Relaxed structures: In0.125Ga0.875As/Al0.625Ga0.375As0.8125P0.1875 on GaAs(001)

Each layer is strained to the substrate's lattice, and an alloy is one quasirandom cell.

A superlattice of the two layers (Al15As43Ga29In4P5), relaxed in r2SCAN:
96
Lattice="7.9917 0 0 0 7.9917 0 0 0 34.0455" pbc="T T T"
Ga 3.987 4.009 0.718
Ga 0.01 4.064 0.669
In 0.026 7.936 0.693
Ga 3.968 7.969 0.738
As 6.007 4.102 2.08
As 1.987 4.009 2.156
As 5.911 7.89 2.167
As 2.077 0 2.265
Ga 2.004 2.027 3.628
In 5.997 2.022 3.611
Ga 2.013 5.975 3.637
Ga 5.978 5.976 3.634
As -0.001 5.992 5.048
As 0.09 2.002 5.129
As 3.914 2.011 5.128
As 3.997 5.978 5.07
Ga 0.016 4.013 6.505
Ga 3.985 4.006 6.5
Ga 0.016 7.977 6.503
Ga 3.983 7.98 6.498
As 5.993 0.002 7.914
As 2.014 4.01 7.914
As 5.982 3.997 7.894
As 2.001 7.982 7.933
Ga 2.014 2.014 9.326
Ga 5.98 2.014 9.329
Ga 2.014 5.983 9.324
Ga 5.977 5.981 9.326
As 0.005 2.089 10.705
As 0.013 5.912 10.685
As 3.994 1.999 10.783
As 3.98 5.996 10.763
Ga 0.029 4.014 12.194
Ga 3.978 4.01 12.196
In 0.023 7.985 12.212
Ga 3.978 7.98 12.199
As 5.999 4.082 13.562
As 2.099 0.01 13.749
As 2.006 3.995 13.672
As 5.896 7.907 13.662
Ga 2.032 2.014 15.145
In 5.976 2.028 15.126
Ga 2.019 5.987 15.122
Ga 5.974 5.967 15.099
As 7.983 6.003 16.514
As 0.093 1.992 16.618
As 4.006 5.986 16.557
As 3.918 2.01 16.682
Al 0.016 4.023 17.954
Ga 3.982 4.038 18.02
Al 4.028 7.958 18.023
Al 7.965 7.969 17.991
As 1.977 4.026 19.411
As 6.014 4.005 19.374
As 1.989 7.96 19.39
P 6.007 7.978 19.363
Al 5.996 1.952 20.726
Al 1.996 1.992 20.769
Ga 1.948 5.998 20.839
Ga 6.04 6.033 20.767
As 7.981 1.99 22.149
As 4.006 1.99 22.161
As 4.009 6 22.163
P 7.974 6.003 22.168
Ga 7.981 4.039 23.518
Al 7.987 7.953 23.525
Ga 4.004 4.003 23.571
Ga 3.997 7.983 23.58
As 1.979 4.01 24.965
As 6.01 4.009 24.969
As 1.975 7.975 24.958
As 6.013 7.976 24.962
Al 6.003 1.992 26.345
Al 1.984 1.987 26.354
Al 1.949 6.003 26.4
Al 6.037 5.996 26.392
As 4 6.013 27.749
As 4.002 1.973 27.751
As 7.981 1.983 27.771
P 7.981 6.003 27.771
Ga 3.998 4.001 29.122
Al 7.982 4.036 29.112
Al 7.943 7.946 29.165
Al 4.041 7.979 29.205
As 1.999 3.99 30.509
As 5.985 3.995 30.529
As 1.983 7.984 30.547
P 6.005 7.97 30.565
Al 2.006 2.007 31.936
Al 5.983 1.96 31.904
Ga 1.97 5.969 31.932
Ga 6.011 6.005 31.94
P 0.009 5.91 33.245
As 7.983 2.088 33.286
As 3.974 5.996 33.339
As 4.001 1.984 33.363
